Relaxed structures from a DFT study of these cases:
- an O vacancy with 2 Al in place of Zr and Hf beside it near the interface of orthorhombic Hf0.5Zr0.5O2(100) on amorphous SiO2
- an O vacancy near the interface of orthorhombic Hf0.5Zr0.5O2(100) on amorphous SiO2

They can include metastable forms and reference structures, such as a clean host or a free molecule. Learned potentials proposed many of the starting structures, and made any amorphous part.

A periodic cell (Al2Hf24O173Si37Zr24), relaxed in r2SCAN:
260
Lattice="11.3069 0 0 0.0483 11.343 0 0 0 25.8547" pbc="T T T"
O 9.667 8 0.003
O 11.174 10.275 0.033
O 6.717 1.066 0.151
O 2.858 6.006 0.186
O 4.929 7.647 0.232
O 7.246 8.841 0.242
O 9.293 1.884 0.277
O 0.317 6.781 0.328
O 4.866 4.122 0.397
O 2.427 10.919 0.374
Zr 9.092 4.126 0.938
Hf 1.069 4.966 0.929
Zr 2.403 1.844 0.955
Hf 3.54 9.306 1.064
Zr 11.277 8.613 1.192
Zr 4.632 5.836 1.31
Zr 6.82 10.692 1.268
Hf 10.45 0.615 1.432
Hf 5.899 2.779 1.351
Hf 8.215 7.408 1.397
O 8.789 10.741 1.729
O 4.239 1.6 1.767
O 10.897 3.694 1.818
O 6.583 6.205 1.857
O 1.84 8.46 1.893
O 7.674 3.329 2.418
O 2.011 3.428 2.428
O 5.295 10.095 2.39
O 0.923 1.097 2.452
O 8.884 5.617 2.578
O 9.894 7.934 2.555
O 6.473 1.029 2.736
O 3.207 5.598 2.693
O 4.139 7.928 2.66
O 11.022 10.241 2.703
O 0.692 6.135 2.938
O 7.462 8.699 2.949
O 5.276 4.036 2.998
O 2.993 10.739 3.028
O 9.772 1.629 3.099
Zr 4.583 0.525 3.617
Zr 0.252 2.863 3.613
Zr 7.045 5.127 3.649
Zr 2.404 7.338 3.627
Zr 9.25 9.704 3.727
Hf 7.939 1.821 4.012
Hf 3.417 4.089 4.035
Hf 10.297 6.309 4.014
Hf 5.627 8.608 3.955
Hf 1.246 10.892 3.991
O 3.472 2.002 4.443
O 10.319 4.248 4.51
O 5.806 6.549 4.466
O 1.251 8.807 4.54
O 8.077 11.115 4.514
O 0.492 1.291 5.019
O 9.556 8.1 5.038
O 5.044 10.35 5.015
O 7.285 3.562 5.055
O 2.74 5.83 5.15
O 1.657 3.577 5.236
O 8.455 5.836 5.212
O 6.161 1.309 5.323
O 3.909 8.104 5.271
O 10.71 10.384 5.311
O 6.951 8.831 5.648
O 4.673 4.267 5.721
O 0.182 6.54 5.722
O 2.459 11.104 5.724
O 9.168 2.023 5.753
Zr 2.282 1.822 6.294
Zr 9.095 4.084 6.29
Zr 4.558 6.372 6.293
Zr 0.059 8.64 6.302
Zr 6.821 10.902 6.282
Hf 10.36 0.643 6.627
Hf 8.098 7.444 6.568
Hf 3.611 9.697 6.627
Hf 5.851 2.888 6.662
Hf 1.367 5.16 6.681
O 6.416 6.249 7.107
O 8.666 10.849 7.145
O 4.12 1.752 7.173
O 10.936 4.016 7.184
O 1.868 8.639 7.269
O 0.799 1.181 7.589
O 9.864 7.952 7.596
O 5.35 10.264 7.623
O 7.617 3.432 7.716
O 3.144 5.691 7.733
O 8.756 5.688 7.823
O 2 3.424 7.943
O 4.263 7.99 7.852
O 11.007 10.243 7.943
O 6.504 1.174 7.97
O 7.48 8.604 8.29
O 9.75 1.766 8.427
O 5.236 3.975 8.429
O 0.749 6.308 8.362
O 3.014 10.835 8.416
Zr 0.185 2.872 8.933
Zr 6.924 5.239 8.918
Zr 9.135 9.789 8.881
Zr 4.714 0.674 8.953
Zr 2.518 7.465 8.971
Hf 10.187 6.385 9.115
Hf 5.659 8.707 9.286
Hf 1.22 10.731 9.297
Hf 7.924 1.925 9.353
Hf 3.434 4.11 9.365
O 5.734 6.627 9.712
O 10.36 4.386 9.837
O 8.178 11.267 9.907
O 3.541 2.043 9.995
O 1.19 8.741 9.975
O 0.638 1.19 10.123
O 9.562 8.128 10.104
O 5.187 10.491 10.183
O 2.707 5.839 10.286
O 7.302 3.713 10.41
O 8.429 5.969 10.394
O 3.889 8.171 10.486
O 6.153 1.5 10.639
O 1.565 3.578 10.599
O 10.673 10.298 10.573
O 6.995 8.926 10.95
O 9.164 2.192 11.144
O 4.655 4.354 11.101
O 11.302 6.695 11.056
Al 11.044 8.533 11.057
O 2.363 10.965 11.159
Zr 2.149 1.691 11.476
Zr 9.057 4.276 11.486
Zr 4.473 6.523 11.539
Zr 6.672 10.953 11.65
Hf 10.014 0.409 11.822
Hf 1.143 5.319 11.817
Hf 8.234 7.56 11.823
Hf 5.966 3.104 12.07
O 6.465 6.295 12.176
O 10.863 4.014 12.508
O 8.368 11.102 12.539
O 0.327 1.589 12.594
O 9.988 8.515 12.586
Al 3.244 10.412 12.577
O 2.789 6.137 12.731
O 8.906 5.843 12.997
O 3.354 0.892 13.099
O 6.077 1.294 13.124
O 5.002 10.443 13.085
O 1.947 3.337 13.233
O 7.595 3.786 13.216
Si 0.323 2.95 13.433
O 4.708 7.455 13.44
O 10.783 10.803 13.424
O 4.555 3.344 13.55
O 7.367 8.192 13.545
Si 6.228 7.076 13.657
Si 4.815 0.595 13.834
O 0.747 5.759 13.827
O 2.391 9.624 13.799
Si 10.272 9.4 13.968
Si 8.023 5.098 14.167
Si 2.225 6.158 14.306
Si 3.201 3.534 14.36
O 6.704 5.904 14.7
O 0.171 8.618 14.705
O 11.125 2.781 14.904
Si 1.727 8.88 15.04
O 3.023 4.964 15.052
O 9.099 9.482 15.093
O 2.416 7.436 15.236
O 4.766 0.741 15.452
O 2.852 2.422 15.488
O 8.937 4.902 15.482
O 0.378 0.369 15.979
Si 11.077 1.828 16.206
Si 4.078 1.9 16.404
O 9.575 7.324 16.503
O 1.763 9.612 16.497
O 9.51 1.659 16.566
O 5.029 3.217 16.573
Si 9.218 8.906 16.603
Si 9.495 5.742 16.768
Si 0.558 10.521 17.081
O 10.891 5.042 17.199
O 7.479 3.099 17.325
O 10.461 9.71 17.307
O 0.556 2.624 17.373
O 7.812 9.109 17.439
Si 8.69 2.192 17.849
Si 6.029 3.61 17.786
O 3.637 1.441 17.894
O 8.611 5.53 18.088
Si 11.107 3.785 18.209
O 6.081 5.176 18.213
O 0.937 11.251 18.478
O 8.078 0.936 18.646
O 9.723 3.088 18.734
Si 7.109 8.894 18.91
Si 7.361 5.804 19.036
O 5.563 2.735 19.064
O 5.488 9.007 19.18
Si 4.244 1.851 19.363
O 7.383 7.373 19.352
O 0.691 4.231 19.452
O 1.261 6.848 19.702
Si 8.471 0.069 19.95
O 7.797 9.971 19.904
Si 0.343 10.905 19.943
O 10.099 11.247 20.011
O 4.688 0.511 20.12
O 0.537 9.323 20.072
O 3.3 2.66 20.418
O 7.503 5.041 20.448
Si 1.172 5.399 20.424
O 3.084 8.686 20.375
Si 1.549 8.195 20.565
Si 4.691 8.75 20.593
O 2.653 5.107 20.97
O 1.013 0.39 21.116
O 8.04 0.9 21.245
O 5.1 4.352 21.214
O 5.183 7.404 21.354
Si 3.589 3.905 21.455
Si 4.692 0.13 21.701
Si 6.601 4.602 21.714
O 0.186 5.5 21.707
O 5.059 9.902 21.677
O 1.102 7.917 22.104
O 7.225 3.236 22.284
O 3.277 0.397 22.376
Si 7.261 1.637 22.419
Si 1.701 0.632 22.546
O 5.776 1.012 22.512
O 6.506 5.754 22.853
Si 0.458 6.618 22.853
Si 5.458 6.996 22.902
O 3.397 3.66 23.049
O 1.407 2.121 23.12
O 4.083 6.652 23.668
O 10.399 6.798 23.688
O 6.153 8.208 23.746
O 1.223 10.918 23.669
O 8.094 1.367 23.785
O 1.606 6.195 23.892
Si 2.502 2.836 24.126
Si 2.824 6.935 24.683
O 3.292 1.718 24.965
O 2.649 8.467 25.167
Si 5.86 8.673 25.25
Si 7.917 1.898 25.277
Si 10.173 6.455 25.272
Si 1.126 11.105 25.257
O 1.855 3.582 25.47
O 10.665 4.802 25.506
O 7.425 3.403 25.624
O 5.188 10.101 25.624
O 0.576 1.231 25.775
O 8.623 5.909 25.812

A periodic cell (Al2Hf24O173Si37Zr24), relaxed in r2SCAN:
260
Lattice="11.3069 0 0 0.0483 11.343 0 0 0 25.8547" pbc="T T T"
O 9.663 8.001 0.006
O 11.171 10.272 0.029
O 6.709 1.069 0.161
O 2.859 5.999 0.195
O 9.285 1.89 0.291
O 0.309 6.776 0.34
O 4.925 7.646 0.258
O 7.241 8.841 0.255
O 4.861 4.12 0.404
O 2.42 10.912 0.378
Zr 9.083 4.131 0.944
Hf 1.065 4.954 0.908
Zr 2.398 1.839 0.957
Hf 3.535 9.304 1.075
Zr 11.27 8.615 1.196
Zr 4.628 5.828 1.323
Zr 6.809 10.691 1.274
Hf 10.445 0.614 1.434
Hf 5.894 2.779 1.359
Hf 8.21 7.411 1.407
O 8.78 10.743 1.736
O 4.231 1.605 1.774
O 10.887 3.709 1.824
O 6.577 6.209 1.871
O 1.833 8.457 1.895
O 7.665 3.336 2.427
O 2.002 3.437 2.423
O 5.285 10.099 2.399
O 0.911 1.107 2.458
O 8.874 5.623 2.594
O 9.885 7.941 2.561
O 6.464 1.035 2.744
O 3.201 5.607 2.704
O 4.122 7.944 2.702
O 11.017 10.245 2.707
O 5.265 4.046 3.006
O 0.683 6.148 2.957
O 7.451 8.703 2.963
O 2.98 10.752 3.034
O 9.765 1.636 3.105
Zr 4.572 0.53 3.627
Zr 0.238 2.872 3.617
Zr 2.379 7.338 3.638
Zr 7.034 5.137 3.663
Zr 9.238 9.716 3.732
Hf 7.929 1.832 4.018
Hf 3.404 4.097 4.038
Hf 10.286 6.315 4.024
Hf 5.62 8.613 3.981
Hf 1.237 10.904 4.001
O 3.459 2.013 4.45
O 10.307 4.255 4.526
O 5.807 6.556 4.494
O 8.068 11.129 4.52
O 1.251 8.822 4.553
O 0.48 1.304 5.034
O 9.544 8.107 5.043
O 5.03 10.358 5.024
O 7.272 3.574 5.069
O 1.645 3.586 5.244
O 2.724 5.837 5.156
O 8.441 5.845 5.242
O 6.149 1.326 5.328
O 3.926 8.101 5.348
O 10.695 10.399 5.315
O 4.664 4.289 5.727
O 0.168 6.554 5.734
O 6.953 8.851 5.666
O 2.45 11.115 5.733
O 9.15 2.038 5.765
Zr 2.271 1.832 6.307
Zr 9.081 4.094 6.316
Zr 4.534 6.36 6.325
Zr 0.036 8.657 6.306
Zr 6.811 10.922 6.29
Hf 10.345 0.66 6.641
Hf 8.088 7.455 6.58
Hf 5.841 2.903 6.672
Hf 1.35 5.165 6.683
Hf 3.593 9.712 6.662
O 4.113 1.777 7.172
O 10.918 4.046 7.208
O 6.375 6.317 7.169
O 8.655 10.862 7.155
O 1.836 8.653 7.28
O 0.789 1.19 7.613
O 9.844 7.965 7.605
O 5.351 10.268 7.623
O 7.588 3.471 7.741
O 3.108 5.718 7.742
O 8.713 5.71 7.853
O 10.994 10.256 7.946
O 6.488 1.204 7.974
O 1.981 3.444 7.951
O 4.18 8.052 8.013
O 7.469 8.625 8.321
O 9.732 1.796 8.425
O 5.209 4.022 8.432
O 0.731 6.343 8.373
O 3.002 10.877 8.397
Zr 9.138 9.816 8.902
Zr 4.695 0.704 8.96
Zr 0.182 2.886 8.967
Zr 6.874 5.268 8.963
Zr 2.428 7.472 8.994
Hf 10.156 6.396 9.134
Hf 5.702 8.733 9.309
Hf 1.209 10.783 9.29
Hf 7.906 1.957 9.367
Hf 3.411 4.128 9.404
O 10.344 4.41 9.849
O 5.643 6.682 9.782
O 8.153 11.29 9.894
O 3.518 2.067 9.967
O 1.194 8.781 10.003
O 0.583 1.188 10.15
O 9.556 8.141 10.115
O 5.188 10.504 10.168
O 2.734 5.906 10.319
O 7.284 3.737 10.433
O 8.399 5.998 10.415
O 6.139 1.525 10.647
O 1.567 3.604 10.61
O 10.655 10.309 10.572
O 3.844 8.36 10.892
O 7 8.95 10.985
O 9.165 2.218 11.135
O 4.654 4.352 11.112
O 11.317 6.717 11.056
Al 11.036 8.55 11.072
O 2.449 10.957 11.092
Zr 2.183 1.626 11.516
Zr 9.045 4.289 11.499
Zr 4.488 6.496 11.642
Zr 6.677 11.009 11.652
Hf 10.045 0.449 11.819
Hf 1.143 5.328 11.853
Hf 8.232 7.583 11.858
Al 3.415 9.742 12.046
Hf 5.939 3.101 12.151
O 6.474 6.292 12.232
O 10.856 4.03 12.526
O 8.377 11.167 12.525
O 0.351 1.615 12.614
O 9.982 8.538 12.591
O 2.818 6.064 12.791
O 4.895 10.443 12.904
O 8.912 5.853 13.009
O 3.388 1.204 13.055
O 6.015 1.26 13.146
O 7.612 3.782 13.239
O 1.938 3.422 13.261
O 10.782 10.835 13.415
Si 0.339 2.977 13.453
O 4.731 7.427 13.532
O 2.436 9.459 13.466
O 4.609 3.545 13.621
O 7.373 8.204 13.584
Si 4.68 0.529 13.739
Si 6.259 7.069 13.725
O 0.723 5.833 13.832
Si 10.302 9.424 13.964
Si 8.059 5.088 14.19
Si 3.207 3.569 14.385
Si 2.206 6.155 14.353
O 0.238 8.663 14.643
O 6.762 5.903 14.757
Si 1.823 8.915 14.843
O 11.12 2.803 14.921
O 2.941 4.959 15.149
O 9.153 9.477 15.11
O 2.455 7.472 15.203
O 4.661 0.62 15.377
O 2.862 2.423 15.479
O 9.003 4.875 15.477
O 0.4 0.396 15.954
Si 11.086 1.836 16.215
O 1.924 9.739 16.257
Si 4.079 1.818 16.353
O 5.084 3.101 16.527
O 9.646 7.299 16.489
O 9.529 1.637 16.597
Si 9.328 8.888 16.61
Si 9.539 5.722 16.767
Si 0.696 10.511 16.985
O 10.923 5.026 17.233
O 7.508 3.08 17.337
O 10.632 9.648 17.251
O 0.57 2.604 17.398
O 7.943 9.108 17.481
Si 6.035 3.553 17.759
O 3.639 1.391 17.858
Si 8.709 2.175 17.877
O 8.611 5.516 18.054
Si 11.128 3.765 18.239
O 6.078 5.126 18.183
O 1.103 11.158 18.422
O 8.077 0.935 18.69
O 9.738 3.078 18.761
Si 7.191 8.881 18.929
O 5.556 2.69 19.04
Si 7.356 5.771 18.999
O 5.566 9.024 19.198
Si 4.233 1.808 19.328
O 7.392 7.339 19.33
O 0.714 4.205 19.482
O 1.31 6.823 19.709
O 7.9 9.938 19.937
Si 0.435 10.874 19.873
O 10.196 11.27 19.87
Si 8.56 0.048 19.951
O 4.656 0.464 20.093
O 0.567 9.291 20.067
O 3.303 2.628 20.394
O 7.505 5.019 20.417
Si 1.207 5.379 20.439
O 3.13 8.677 20.361
Si 1.595 8.177 20.562
Si 4.739 8.744 20.591
O 2.686 5.079 20.982
O 1.082 0.344 21.079
O 5.129 4.282 21.213
O 8.191 0.847 21.291
Si 3.611 3.857 21.443
O 5.209 7.392 21.36
Si 4.717 0.117 21.679
Si 6.629 4.567 21.695
O 0.213 5.496 21.716
O 5.094 9.89 21.685
O 1.151 7.904 22.105
O 7.302 3.214 22.246
O 3.32 0.389 22.397
O 5.834 1.011 22.427
Si 7.332 1.614 22.394
Si 1.734 0.604 22.527
O 6.517 5.719 22.838
Si 0.481 6.619 22.858
Si 5.475 6.966 22.905
O 3.416 3.619 23.041
O 1.42 2.092 23.099
O 4.099 6.629 23.678
O 10.418 6.808 23.69
O 1.238 10.906 23.662
O 8.095 1.355 23.803
O 6.166 8.171 23.767
O 1.615 6.186 23.907
Si 2.504 2.813 24.114
Si 2.839 6.925 24.69
O 3.288 1.705 24.973
O 2.663 8.459 25.171
Si 1.125 11.1 25.25
Si 7.91 1.899 25.285
Si 10.172 6.458 25.272
Si 5.857 8.661 25.261
O 1.848 3.573 25.451
O 10.656 4.799 25.498
O 7.418 3.405 25.63
O 5.186 10.092 25.626
O 0.572 1.225 25.772
O 8.62 5.913 25.821

A periodic cell (Al2Hf24O173Si37Zr24, charge -1, net moment 1 μB), relaxed in r2SCAN:
260
Lattice="11.3069 0 0 0.0483 11.343 0 0 0 25.8547" pbc="T T T"
O 9.673 8.002 -0.002
O 11.18 10.27 0.015
O 6.716 1.075 0.145
O 2.865 5.996 0.203
O 4.928 7.642 0.249
O 7.249 8.839 0.244
O 9.295 1.896 0.272
O 0.32 6.779 0.331
O 4.876 4.136 0.386
O 2.43 10.915 0.352
Zr 2.404 1.844 0.945
Zr 9.09 4.136 0.946
Hf 1.069 4.957 0.918
Hf 3.545 9.32 1.084
Zr 11.284 8.617 1.192
Hf 5.898 2.792 1.348
Zr 4.638 5.832 1.335
Zr 6.823 10.698 1.262
Hf 10.453 0.622 1.42
Hf 8.223 7.416 1.409
O 4.243 1.611 1.744
O 8.789 10.749 1.717
O 10.894 3.709 1.812
O 6.588 6.221 1.865
O 1.843 8.469 1.896
O 0.928 1.107 2.411
O 7.672 3.342 2.412
O 2.013 3.445 2.405
O 5.301 10.098 2.381
O 8.885 5.631 2.591
O 9.901 7.945 2.557
O 6.473 1.038 2.729
O 3.212 5.614 2.716
O 4.134 7.947 2.689
O 11.023 10.25 2.689
O 0.695 6.149 2.943
O 5.276 4.064 2.984
O 7.465 8.71 2.955
O 3 10.753 2.983
O 9.772 1.642 3.081
Zr 4.585 0.535 3.614
Zr 0.258 2.874 3.614
Zr 7.045 5.152 3.667
Zr 2.399 7.347 3.652
Zr 9.255 9.716 3.733
Hf 7.939 1.841 4.008
Hf 10.308 6.322 4.032
Hf 5.632 8.621 3.976
Hf 1.256 10.899 3.97
Hf 3.419 4.109 4.054
O 3.487 2.028 4.414
O 10.331 4.265 4.516
O 5.819 6.574 4.485
O 8.092 11.137 4.514
O 1.262 8.828 4.555
O 0.503 1.286 4.948
O 7.293 3.587 5.049
O 9.553 8.116 5.045
O 5.053 10.37 5.005
O 1.664 3.584 5.241
O 2.735 5.848 5.168
O 8.462 5.854 5.236
O 6.177 1.338 5.313
O 3.907 8.126 5.314
O 10.71 10.399 5.298
O 9.165 2.054 5.743
O 4.695 4.307 5.707
O 0.197 6.571 5.726
O 6.956 8.85 5.663
O 2.493 11.125 5.668
Zr 2.3 1.814 6.293
Zr 9.102 4.108 6.318
Zr 4.536 6.396 6.335
Zr 0.048 8.674 6.319
Zr 6.821 10.93 6.286
Hf 10.329 0.657 6.611
Hf 8.095 7.46 6.592
Hf 5.865 2.926 6.658
Hf 1.361 5.167 6.71
Hf 3.601 9.729 6.672
O 4.159 1.826 7.136
O 10.926 4.074 7.21
O 6.397 6.293 7.152
O 8.655 10.84 7.158
O 1.822 8.78 7.351
O 0.718 1.329 7.457
O 9.857 7.976 7.614
O 5.351 10.285 7.608
O 7.611 3.473 7.732
O 3.134 5.703 7.749
O 8.723 5.717 7.847
O 4.269 8.013 7.908
O 11.01 10.287 7.949
O 6.523 1.194 7.955
O 2.007 3.439 7.954
O 7.469 8.622 8.326
O 3.004 11.067 8.29
O 9.725 1.771 8.415
O 5.224 4.008 8.434
O 0.735 6.362 8.359
Zr 4.709 0.722 8.923
Zr 0.205 2.81 8.944
Zr 9.181 9.801 8.902
Zr 6.877 5.259 8.956
Zr 2.491 7.477 9.015
Hf 10.177 6.358 9.134
Hf 5.697 8.717 9.299
Hf 1.331 10.505 9.304
Hf 7.921 1.944 9.36
Hf 3.413 4.116 9.401
O 10.325 4.36 9.819
O 5.628 6.662 9.774
O 8.215 11.275 9.935
O 0.725 1.064 9.997
O 3.572 2.067 9.992
O 9.523 8.103 10.123
O 1.147 8.62 10.136
O 5.194 10.501 10.131
O 7.292 3.708 10.424
O 2.724 5.851 10.357
O 8.376 5.967 10.41
O 6.168 1.499 10.64
O 1.551 3.543 10.595
O 10.668 10.241 10.579
O 3.888 8.322 10.924
O 6.976 8.924 10.997
O 9.179 2.185 11.125
O 4.675 4.334 11.112
O 11.206 6.606 11.104
Al 10.979 8.466 11.122
O 2.497 10.844 11.082
Zr 2.182 1.533 11.438
Zr 9.058 4.267 11.475
Zr 6.655 10.981 11.641
Zr 4.471 6.45 11.651
Hf 9.975 0.379 11.78
Hf 1.137 5.273 11.843
Hf 8.198 7.543 11.854
Hf 5.938 3.069 12.126
Al 3.429 9.667 12.086
O 6.46 6.26 12.24
O 0.331 1.553 12.502
O 10.846 3.977 12.515
O 9.94 8.502 12.625
O 8.337 11.12 12.56
O 2.795 6.041 12.805
O 4.901 10.394 12.914
O 8.898 5.813 13.005
O 3.337 1.123 13.051
O 5.977 1.228 13.124
O 1.917 3.362 13.239
O 7.604 3.734 13.232
Si 0.327 2.884 13.388
O 10.749 10.821 13.409
O 2.449 9.407 13.511
O 4.583 3.487 13.602
O 4.715 7.371 13.566
O 7.361 8.155 13.606
Si 4.651 0.491 13.724
Si 6.246 7.022 13.739
O 0.695 5.785 13.831
Si 10.277 9.417 13.972
Si 8.049 5.039 14.175
Si 3.18 3.513 14.359
Si 2.174 6.103 14.357
O 0.216 8.66 14.657
O 6.752 5.846 14.76
O 11.103 2.689 14.855
Si 1.807 8.864 14.87
O 2.914 4.899 15.137
O 9.136 9.477 15.127
O 2.404 7.408 15.236
O 4.655 0.587 15.368
O 2.845 2.377 15.471
O 8.994 4.83 15.468
O 0.385 0.333 15.96
Si 11.072 1.78 16.183
Si 4.071 1.784 16.336
O 1.911 9.677 16.295
O 5.073 3.072 16.513
O 9.618 7.272 16.471
O 9.516 1.591 16.581
Si 9.309 8.86 16.611
Si 9.526 5.693 16.745
Si 0.681 10.46 17.001
O 10.915 5.007 17.213
O 7.501 3.051 17.317
O 10.614 9.6 17.277
O 0.552 2.58 17.352
O 7.924 9.083 17.483
Si 6.029 3.529 17.736
O 3.642 1.362 17.849
Si 8.7 2.142 17.855
O 8.61 5.492 18.046
Si 11.119 3.738 18.205
O 6.076 5.103 18.161
O 1.084 11.13 18.429
O 8.064 0.908 18.677
O 9.732 3.047 18.733
Si 7.173 8.857 18.926
O 5.555 2.676 19.026
Si 7.35 5.746 18.983
O 5.55 9.003 19.196
Si 4.235 1.79 19.314
O 7.375 7.313 19.322
O 0.695 4.184 19.457
O 1.274 6.808 19.696
Si 8.54 0.027 19.945
O 7.88 9.916 19.936
Si 0.416 10.859 19.879
O 10.175 11.247 19.872
O 4.672 0.455 20.088
O 0.55 9.278 20.087
O 3.114 8.647 20.343
O 3.3 2.612 20.375
O 7.497 4.995 20.403
Si 1.189 5.357 20.419
Si 1.579 8.154 20.557
Si 4.721 8.724 20.588
O 2.679 5.065 20.935
O 1.059 0.348 21.073
O 5.117 4.277 21.192
O 8.166 0.832 21.279
Si 3.599 3.848 21.42
O 5.199 7.379 21.359
Si 4.707 0.106 21.674
Si 6.615 4.554 21.681
O 0.22 5.466 21.716
O 5.064 9.875 21.681
O 1.154 7.874 22.1
O 7.278 3.197 22.231
O 3.304 0.395 22.37
O 5.826 0.984 22.437
Si 7.319 1.599 22.393
Si 1.72 0.609 22.518
O 6.512 5.706 22.823
Si 0.489 6.59 22.86
Si 5.472 6.956 22.907
O 3.397 3.622 23.015
O 1.407 2.098 23.083
O 1.235 10.903 23.645
O 4.099 6.618 23.679
O 10.425 6.795 23.683
O 8.101 1.356 23.791
O 6.169 8.161 23.761
O 1.626 6.169 23.907
Si 2.494 2.817 24.103
Si 2.842 6.921 24.699
O 3.285 1.705 24.944
O 2.662 8.455 25.165
Si 1.129 11.101 25.236
Si 7.918 1.906 25.276
Si 10.18 6.458 25.272
Si 5.862 8.656 25.258
O 1.851 3.578 25.44
O 10.664 4.803 25.494
O 7.428 3.413 25.612
O 5.192 10.091 25.61
O 0.575 1.228 25.742
O 8.628 5.916 25.817
